Relaxed structures: R-3m RbNdSe2(10-14) on R-3m RbTbSe2(10-14)

1 cell of RbNdSe2(10-14) on 1 of RbTbSe2(10-14), with [1-210] along [1-210]; the film is strained by −1.1% and −3.0% in the plane and +1.0% along its normal. The learned potential PET-MAD placed the film on the substrate, for up to three pairs of terminations. DFT then relaxed up to 6 Å on each side of the interface, with the rest of the substrate held and the rest of the film rigid, and the same atoms of each slab alone.

The interface (6 Nd, 12 Rb, 24 Se and 6 Tb atoms), relaxed in r2SCAN+rVV10:
48
Lattice="4.2151 0 0 0 9.2788 0 0 0 50.4" pbc="T T F"
Se 0.002 2.417 7.532
Rb 2.113 8.933 7.526
Tb 2.106 4.225 8.012
Se 0 6.226 7.977
Rb 0.001 1.586 10.841
Se 2.107 4.298 10.768
Tb 4.213 6.304 10.858
Se 2.106 8.229 11.069
Se 0 6.203 13.764
Rb 2.108 3.535 13.98
Tb 2.108 8.174 13.98
Se 0 0.866 14.195
Se 2.108 8.118 16.872
Tb 0 0.81 17.087
Rb 0 5.449 17.087
Se 2.108 2.78 17.303
Se 0.002 0.74 19.977
Tb 2.11 2.709 20.199
Rb 2.11 7.346 20.182
Se 0.002 4.675 20.409
Se 2.111 2.652 23.093
Tb 0.004 4.617 23.301
Rb 0.004 9.271 23.308
Se 2.111 6.589 23.482
Se 0.005 4.538 26.208
Rb 2.113 1.951 26.466
Nd 2.112 6.577 26.451
Se 0.005 8.626 26.667
Se 2.113 6.533 29.436
Rb 0.005 3.944 29.647
Nd 0.005 8.574 29.654
Se 2.112 1.347 29.872
Se 0.006 8.483 32.62
Nd 2.111 1.303 32.85
Rb 2.111 5.945 32.85
Se 0 3.405 33.08
Se 2.114 1.195 35.831
Nd 0.003 3.293 36.06
Rb 0.004 7.936 36.06
Se 2.108 5.395 36.291
Se 0.004 3.3 39.118
Rb 2.112 0.76 39.323
Nd 2.11 5.352 39.337
Se 4.214 7.459 39.455
Se 2.112 5.475 42.346
Nd 0.001 7.584 42.375
Rb 0.007 2.866 42.721
Se 2.108 0.248 42.761

The strained slab of R-3m RbNdSe2(10-14) alone (6 Nd, 6 Rb and 12 Se atoms), relaxed in r2SCAN+rVV10:
24
Lattice="4.2151 0 0 0 9.2788 0 0 0 30.24" pbc="T T F"
Rb 2.111 1.927 6.877
Se 0.003 4.587 6.9
Nd 2.111 6.496 7.346
Se 0.003 8.575 7.314
Se 2.111 6.601 10.194
Rb 0.003 3.984 10.303
Nd 0.003 8.685 10.292
Se 2.11 1.422 10.507
Se 0.004 8.58 13.282
Nd 2.108 1.4 13.511
Rb 2.109 6.042 13.512
Se 4.213 3.502 13.742
Se 2.112 1.292 16.493
Nd 0.001 3.391 16.722
Rb 0.001 8.033 16.722
Se 2.106 5.493 16.953
Se 0.002 3.397 19.779
Rb 2.11 0.857 19.985
Nd 2.107 5.449 19.998
Se 4.212 7.556 20.117
Se 2.11 5.573 23.008
Nd 4.214 7.682 23.037
Se 2.106 0.346 23.423
Rb 0.004 2.963 23.383
